Relaxed structures from a DFT study of these cases:
- Pt in place of one Ir atom 0.3 Å below the Al/Ir-terminated IrAl(110) surface
- Pt in place of one Ir atom 2.3 Å below the Al/Ir-terminated IrAl(110) surface
- Pt in place of one Ir atom 4.4 Å below the Al/Ir-terminated IrAl(110) surface

They can include metastable forms, forms that only their symmetry keeps from distorting, and reference structures, such as a clean host or a free molecule. Many lattices were held, and may come from another functional. Learned potentials proposed many of the starting structures, and made any amorphous part.

A slab (24 Al, 23 Ir and 1 Pt atoms), relaxed in rev-vdW-DF2 with the first 16 atoms held:
48
Lattice="7.3646 0 0 -2.4549 6.9434 0 0 0 24.1" pbc="T T F"
Al 3.682 0 5.5
Ir 6.137 0.868 5.5
Al 1.227 1.736 5.5
Ir 3.682 2.604 5.5
Al -1.227 3.472 5.5
Ir 1.227 4.34 5.5
Al 3.682 5.207 5.5
Ir -1.227 6.075 5.5
Al 0 0 7.626
Ir 2.455 0.868 7.626
Al 4.91 1.736 7.626
Ir 0 2.604 7.626
Al 2.455 3.472 7.626
Ir 4.91 4.34 7.626
Al 0 5.207 7.626
Ir 2.455 6.075 7.626
Al 3.683 0.002 9.737
Al 1.23 1.737 9.737
Al -1.226 3.474 9.739
Al 3.684 5.209 9.739
Ir 6.139 0.87 9.752
Ir 3.686 2.609 9.752
Ir 1.229 4.342 9.752
Ir -1.228 6.074 9.753
Al 0.004 0.003 11.893
Ir 2.458 0.872 11.853
Al 4.912 1.74 11.893
Ir 0.005 2.606 11.859
Al 2.459 3.474 11.893
Ir 4.913 4.343 11.864
Al 0.003 5.212 11.893
Ir 2.456 6.081 11.859
Al 3.689 0.001 14.042
Ir 6.141 0.872 13.953
Al 1.228 1.741 14.042
Ir 3.69 2.613 13.955
Al -1.222 3.473 14.035
Ir 1.231 4.344 13.954
Al 3.682 5.213 14.035
Ir -1.228 6.073 13.954
Ir 2.457 0.87 16.029
Ir -0.018 2.619 16.042
Ir 2.476 6.063 16.042
Pt 4.911 4.341 16.083
Al 0.004 0.029 16.298
Al 4.909 1.71 16.299
Al 2.431 3.462 16.299
Al 0.026 5.22 16.298

A slab (24 Al, 23 Ir and 1 Pt atoms), relaxed in rev-vdW-DF2 with the first 16 atoms held:
48
Lattice="7.3646 0 0 -2.4549 6.9434 0 0 0 24.1" pbc="T T F"
Al 3.682 0 5.5
Ir 6.137 0.868 5.5
Al 1.227 1.736 5.5
Ir 3.682 2.604 5.5
Al -1.227 3.472 5.5
Ir 1.227 4.34 5.5
Al 3.682 5.207 5.5
Ir -1.227 6.075 5.5
Al 0 0 7.626
Ir 2.455 0.868 7.626
Al 4.91 1.736 7.626
Ir 0 2.604 7.626
Al 2.455 3.472 7.626
Ir 4.91 4.34 7.626
Al 0 5.207 7.626
Ir 2.455 6.075 7.626
Al 3.683 0.001 9.739
Al 1.229 1.737 9.739
Al -1.226 3.474 9.739
Al 3.684 5.209 9.739
Ir -1.226 6.077 9.75
Ir 6.142 0.867 9.752
Ir 3.684 2.605 9.759
Ir 1.225 4.344 9.752
Al 0.001 0.005 11.895
Ir 2.459 0.871 11.868
Al 4.922 1.733 11.875
Ir 0.004 2.607 11.867
Al 2.45 3.481 11.875
Ir 4.913 4.342 11.867
Al 0.007 5.208 11.895
Ir 2.458 6.079 11.867
Ir -1.222 6.08 13.945
Ir 6.125 0.884 13.953
Pt 3.688 2.608 13.96
Ir 1.25 4.331 13.953
Al 1.211 1.727 14.057
Al -1.201 3.489 14.057
Al 3.693 5.236 14.057
Al 1.227 6.923 14.057
Ir 2.462 0.875 16.041
Ir 0.008 2.611 16.048
Ir 4.917 4.346 16.041
Ir 2.462 6.082 16.048
Al 0.016 0 16.314
Al -0.002 5.221 16.314
Al 4.929 1.734 16.369
Al 2.45 3.486 16.369

A slab (24 Al, 23 Ir and 1 Pt atoms), relaxed in rev-vdW-DF2 with the first 16 atoms held:
48
Lattice="7.3646 0 0 -2.4549 6.9434 0 0 0 24.1" pbc="T T F"
Al 3.682 0 5.5
Ir 6.137 0.868 5.5
Al 1.227 1.736 5.5
Ir 3.682 2.604 5.5
Al -1.227 3.472 5.5
Ir 1.227 4.34 5.5
Al 3.682 5.207 5.5
Ir -1.227 6.075 5.5
Al 0 0 7.626
Ir 2.455 0.868 7.626
Al 4.91 1.736 7.626
Ir 0 2.604 7.626
Al 2.455 3.472 7.626
Ir 4.91 4.34 7.626
Al 0 5.207 7.626
Ir 2.455 6.075 7.626
Al 1.218 1.746 9.719
Al -1.226 3.475 9.74
Al 3.685 5.21 9.74
Al 1.24 6.938 9.719
Ir 6.139 0.871 9.765
Ir 3.683 2.603 9.767
Ir 1.23 4.342 9.765
Ir -1.223 6.081 9.766
Pt 2.459 0.873 11.871
Al 4.938 1.753 11.905
Ir 0.018 2.599 11.868
Al 2.463 3.503 11.905
Ir 4.915 4.345 11.867
Al 0.001 5.186 11.905
Ir 2.446 6.09 11.868
Al 4.89 6.936 11.905
Ir 6.144 0.876 13.959
Ir 3.688 2.61 13.951
Ir 1.234 4.348 13.959
Ir -1.219 6.084 13.952
Al 1.22 1.753 14.084
Al -1.224 3.481 14.07
Al 3.691 5.213 14.07
Al 1.248 6.941 14.084
Ir 2.463 0.877 16.049
Ir 0.003 2.616 16.064
Ir 4.918 4.349 16.06
Ir 2.467 6.081 16.064
Al 0.009 0.008 16.322
Al 4.916 1.746 16.322
Al 2.464 3.48 16.322
Al 0.005 5.217 16.322
